Relaxed structures: Pnma NiGe(001) on Fm-3m CaO(100)

2 cells of NiGe(001) on 3 of CaO(100), with [010] along [011]; the film is strained by −1.1% and −4.3% in the plane and +3.9% along its normal. The learned potential PET-MAD placed the film on the substrate, for up to three pairs of terminations. DFT then relaxed up to 6 Å on each side of the interface, with the rest of the substrate held and the rest of the film rigid, and the same atoms of each slab alone.

The strained slab of Pnma NiGe(001) alone (16 Ge and 16 Ni atoms), relaxed in r2SCAN+rVV10:
32
Lattice="3.3892 0 0 0 10.1675 0 0 0 24" pbc="T T F"
Ge 1.694 3.647 6.518
Ge 1.694 8.73 6.518
Ni 3.389 2.17 7.304
Ni 3.389 7.254 7.304
Ni 3.389 4.644 7.809
Ni 3.389 9.728 7.808
Ge 1.694 1.084 8.464
Ge 1.694 6.168 8.464
Ge 3.389 3.092 9.503
Ge 3.389 8.176 9.503
Ni 1.694 4.622 10.215
Ni 1.694 9.705 10.215
Ni 1.694 2.068 10.808
Ni 1.694 7.152 10.808
Ge 3.389 0.549 11.527
Ge 3.389 5.633 11.527
Ge 1.694 3.647 12.485
Ge 1.694 8.731 12.485
Ni 0 2.134 13.232
Ni 0 7.218 13.232
Ni 3.389 4.663 13.794
Ni 3.389 9.747 13.794
Ge 1.695 1.09 14.507
Ge 1.695 6.174 14.507
Ge 0.002 3.109 15.54
Ge 0.002 8.193 15.54
Ni 1.696 4.605 16.201
Ni 1.696 9.688 16.201
Ni 1.695 2.03 16.72
Ni 1.695 7.114 16.72
Ge 0.003 0.579 17.381
Ge 0.003 5.662 17.381
